Relaxed surfaces of Co2GeAs (Pmn21)

Miller indices refer to the conventional cell with roughly a = 3.4 Å, b = 5.3 Å, c = 5.8 Å. A slab's termination, or an adsorbate's site, needn't be the most stable one. Unless it was free, the lattice is the bulk crystal's, which may come from another functional.

A (101) slab (6 As, 12 Co and 6 Ge atoms), relaxed in RPBE with the first 12 atoms held:
24
Lattice="5.2885 0 0 0 6.8775 0 0 0 21.994" pbc="T T F"
As 3.001 1.209 5.802
As 2.287 4.648 5.802
Co 1.354 2.624 6.728
Co 3.935 6.062 6.728
Co 3.864 3.214 6.935
Co 1.424 6.653 6.935
Ge 4.991 1.21 7.66
Ge 0.298 4.649 7.66
As 2.337 2.976 8.75
As 2.952 6.414 8.75
Co 1.34 0.985 9.592
Co 3.949 4.423 9.592
Co 3.924 1.462 9.829
Co 1.364 4.901 9.829
Ge 0.232 2.949 10.681
Ge 5.056 6.388 10.681
As 2.353 1.254 11.78
As 2.935 4.693 11.78
Co 4 2.696 12.552
Co 1.288 6.135 12.552
Co 1.338 3.256 12.724
Co 3.95 6.694 12.724
Ge 0.33 1.251 13.525
Ge 4.958 4.69 13.525

A (101) slab (6 As, 12 Co and 6 Ge atoms), relaxed in RPBE with the first 12 atoms held:
24
Lattice="5.2885 0 0 0 6.8775 0 0 0 21.994" pbc="T T F"
Ge 0.334 1.25 5.929
Ge 4.955 4.689 5.929
Co 1.349 3.255 6.711
Co 3.94 6.694 6.711
Co 4 2.698 6.902
Co 1.288 6.136 6.902
As 2.355 1.253 7.692
As 2.933 4.692 7.692
Ge 0.264 2.965 8.75
Ge 5.024 6.404 8.75
Co 3.929 1.491 9.608
Co 1.36 4.929 9.608
Co 1.332 1.026 9.849
Co 3.956 4.465 9.849
As 2.377 2.982 10.684
As 2.912 6.421 10.684
Ge 4.988 1.205 11.813
Ge 0.3 4.644 11.813
Co 3.867 3.213 12.516
Co 1.421 6.652 12.516
Co 1.364 2.62 12.704
Co 3.924 6.058 12.704
As 2.999 1.203 13.649
As 2.289 4.641 13.649

A (101) slab with H added as an adsorbate (12 As, 24 Co, 12 Ge and 1 H atoms), relaxed in RPBE with the first 24 atoms held:
49
Lattice="5.2885 6.8775 0 -5.2885 6.8775 0 0 0 21.994" pbc="T T F"
As -3.001 4.648 5.802
As 2.287 4.648 5.802
As -2.287 8.086 5.802
As 3.001 8.086 5.802
Co 1.354 2.624 6.728
Co -1.354 6.062 6.728
Co 3.935 6.062 6.728
Co 1.354 9.501 6.728
Co -1.424 3.214 6.935
Co -3.864 6.653 6.935
Co 1.424 6.653 6.935
Co -1.424 10.091 6.935
Ge -0.298 1.21 7.66
Ge 0.298 4.649 7.66
Ge -0.298 8.088 7.66
Ge 0.298 11.526 7.66
As -2.337 6.414 8.75
As 2.952 6.414 8.75
As -2.952 9.853 8.75
As 2.337 9.853 8.75
Co -1.34 4.423 9.592
Co -3.949 7.862 9.592
Co 1.34 7.862 9.592
Co -1.34 11.301 9.592
Co 1.367 4.904 9.844
Co -1.363 8.334 9.837
Co 3.923 8.339 9.831
Co 1.358 11.779 9.838
Ge 0.228 2.949 10.688
Ge -0.216 6.392 10.7
Ge 0.225 9.828 10.688
Ge -0.249 13.267 10.705
As 2.367 8.144 11.749
As -2.352 4.707 11.781
As 2.926 4.66 11.751
As -2.941 8.118 11.786
Co -1.295 2.716 12.559
Co -4.03 6.124 12.553
Co -1.296 9.565 12.557
Co 1.331 3.23 12.735
Co 1.362 6.159 12.687
Co -1.317 6.701 12.731
Co 1.347 10.13 12.724
Co 3.905 6.655 12.835
Ge 0.3 1.239 13.54
Ge -0.318 4.695 13.536
Ge 0.321 8.153 13.542
Ge -0.329 11.536 13.543
H 2.556 6.383 13.796

A (101) slab with H added as an adsorbate (12 As, 24 Co, 12 Ge and 1 H atoms), relaxed in RPBE with the first 24 atoms held:
49
Lattice="5.2885 6.8775 0 -5.2885 6.8775 0 0 0 21.994" pbc="T T F"
Ge 0.334 1.25 5.929
Ge -0.334 4.689 5.929
Ge 0.334 8.128 5.929
Ge -0.334 11.566 5.929
Co 1.349 3.255 6.711
Co -1.349 6.694 6.711
Co 3.94 6.694 6.711
Co 1.349 10.133 6.711
Co -1.288 2.698 6.902
Co -4 6.136 6.902
Co 1.288 6.136 6.902
Co -1.288 9.575 6.902
As -2.355 4.692 7.692
As 2.933 4.692 7.692
As -2.933 8.13 7.692
As 2.355 8.13 7.692
Ge 0.264 2.965 8.75
Ge -0.264 6.404 8.75
Ge 0.264 9.843 8.75
Ge -0.264 13.282 8.75
Co 1.36 4.929 9.608
Co -1.36 8.368 9.608
Co 3.929 8.368 9.608
Co 1.36 11.807 9.608
Co -1.335 4.467 9.852
Co -3.957 7.898 9.861
Co 1.338 7.9 9.856
Co -1.334 11.341 9.853
As -2.381 6.418 10.691
As 2.93 6.42 10.7
As -2.912 9.859 10.692
As 2.386 9.856 10.69
Ge -0.291 1.252 11.774
Ge 0.291 4.666 11.818
Ge -0.296 8.06 11.818
Ge 0.288 11.488 11.776
Co -1.419 3.222 12.529
Co 1.464 6.656 12.526
Co -1.421 10.068 12.523
Co -3.953 6.625 12.597
Co 1.367 2.647 12.722
Co -1.411 6.053 12.722
Co 1.353 9.5 12.706
Co 3.981 6.095 12.789
H 0.101 13.288 13.638
As -2.995 4.606 13.687
As 2.313 4.655 13.652
As -2.308 8.073 13.658
As 2.993 8.125 13.668

A (101) slab with H added as an adsorbate (12 As, 24 Co, 12 Ge and 1 H atoms), relaxed in RPBE with the first 24 atoms held:
49
Lattice="5.2885 6.8775 0 -5.2885 6.8775 0 0 0 21.994" pbc="T T F"
As -3.001 4.648 5.802
As 2.287 4.648 5.802
As -2.287 8.086 5.802
As 3.001 8.086 5.802
Co 1.354 2.624 6.728
Co -1.354 6.062 6.728
Co 3.935 6.062 6.728
Co 1.354 9.501 6.728
Co -1.424 3.214 6.935
Co -3.864 6.653 6.935
Co 1.424 6.653 6.935
Co -1.424 10.091 6.935
Ge -0.298 1.21 7.66
Ge 0.298 4.649 7.66
Ge -0.298 8.088 7.66
Ge 0.298 11.526 7.66
As -2.337 6.414 8.75
As 2.952 6.414 8.75
As -2.952 9.853 8.75
As 2.337 9.853 8.75
Co -1.34 4.423 9.592
Co -3.949 7.862 9.592
Co 1.34 7.862 9.592
Co -1.34 11.301 9.592
Co 1.369 4.896 9.834
Co -1.369 8.33 9.822
Co 3.921 8.34 9.832
Co 1.37 11.774 9.825
Ge 0.234 2.949 10.679
Ge -0.23 6.383 10.676
Ge 0.229 9.821 10.656
Ge -0.228 13.264 10.661
As -2.358 4.706 11.785
As 2.972 4.704 11.841
As -2.947 8.125 11.774
As 2.334 8.161 11.78
Co -1.286 2.71 12.546
Co 1.295 6.153 12.537
Co -1.291 9.556 12.487
Co -4.019 6.138 12.553
Co 1.344 3.261 12.715
Co -1.333 6.707 12.714
Co 3.941 6.731 12.657
Co 1.32 10.16 12.695
Ge 0.322 1.244 13.517
Ge -0.321 4.706 13.503
Ge 0.314 8.171 13.525
Ge -0.309 11.582 13.649
H -0.789 11.583 15.137

A (101) slab with S added as an adsorbate (12 As, 24 Co, 12 Ge and 1 S atoms), relaxed in RPBE with the first 24 atoms held:
49
Lattice="5.2885 6.8775 0 -5.2885 6.8775 0 0 0 21.994" pbc="T T F"
As -3.001 4.648 5.802
As 2.287 4.648 5.802
As -2.287 8.086 5.802
As 3.001 8.086 5.802
Co 1.354 2.624 6.728
Co -1.354 6.062 6.728
Co 3.935 6.062 6.728
Co 1.354 9.501 6.728
Co -1.424 3.214 6.935
Co -3.864 6.653 6.935
Co 1.424 6.653 6.935
Co -1.424 10.091 6.935
Ge -0.298 1.21 7.66
Ge 0.298 4.649 7.66
Ge -0.298 8.088 7.66
Ge 0.298 11.526 7.66
As -2.337 6.414 8.75
As 2.952 6.414 8.75
As -2.952 9.853 8.75
As 2.337 9.853 8.75
Co -1.34 4.423 9.592
Co -3.949 7.862 9.592
Co 1.34 7.862 9.592
Co -1.34 11.301 9.592
Co -1.36 8.332 9.845
Co 3.925 8.346 9.819
Co 1.348 11.785 9.845
Co 1.376 4.895 9.867
Ge 0.234 2.94 10.68
Ge -0.234 6.385 10.685
Ge 0.219 9.831 10.694
Ge -0.27 13.277 10.746
As 2.374 8.144 11.707
As 2.965 4.601 11.753
As -2.342 4.733 11.774
As -2.907 8.121 11.799
Co -1.296 2.721 12.519
Co 1.368 6.067 12.52
Co -4.03 6.133 12.552
Co -1.25 9.557 12.624
Co 1.32 3.226 12.735
Co 1.369 10.134 12.69
Co -1.274 6.719 12.753
Co 3.848 6.692 12.994
Ge 0.32 1.244 13.529
Ge -0.341 4.695 13.551
Ge 0.436 8.12 13.634
Ge -0.295 11.54 13.558
S 2.213 6.727 14.509

A (101) slab with S added as an adsorbate (12 As, 24 Co, 12 Ge and 1 S atoms), relaxed in RPBE with the first 24 atoms held:
49
Lattice="5.2885 6.8775 0 -5.2885 6.8775 0 0 0 21.994" pbc="T T F"
Ge 0.334 1.25 5.929
Ge -0.334 4.689 5.929
Ge 0.334 8.128 5.929
Ge -0.334 11.566 5.929
Co 1.349 3.255 6.711
Co -1.349 6.694 6.711
Co 3.94 6.694 6.711
Co 1.349 10.133 6.711
Co -1.288 2.698 6.902
Co -4 6.136 6.902
Co 1.288 6.136 6.902
Co -1.288 9.575 6.902
As -2.355 4.692 7.692
As 2.933 4.692 7.692
As -2.933 8.13 7.692
As 2.355 8.13 7.692
Ge 0.264 2.965 8.75
Ge -0.264 6.404 8.75
Ge 0.264 9.843 8.75
Ge -0.264 13.282 8.75
Co 1.36 4.929 9.608
Co -1.36 8.368 9.608
Co 3.929 8.368 9.608
Co 1.36 11.807 9.608
Co -3.948 7.897 9.837
Co -1.326 4.455 9.879
Co 1.336 7.911 9.864
Co -1.341 11.342 9.87
As -2.373 6.426 10.696
As 2.891 6.417 10.692
As -2.937 9.855 10.734
As 2.372 9.861 10.707
Ge -0.262 1.192 11.718
Ge 0.31 4.736 11.762
Ge -0.28 8.127 11.818
Ge 0.306 11.504 11.816
Co -3.861 6.647 12.515
Co -1.471 10.121 12.542
Co -1.315 3.262 12.563
Co 1.423 6.662 12.553
Co -1.373 6.114 12.732
Co 3.956 6.103 12.694
Co 1.432 9.502 12.759
Co 1.266 2.628 12.925
As -3.021 4.692 13.681
As 2.333 4.731 13.684
As -2.26 8.122 13.696
As 3.054 8.065 13.717
S -0.279 2.692 14.412
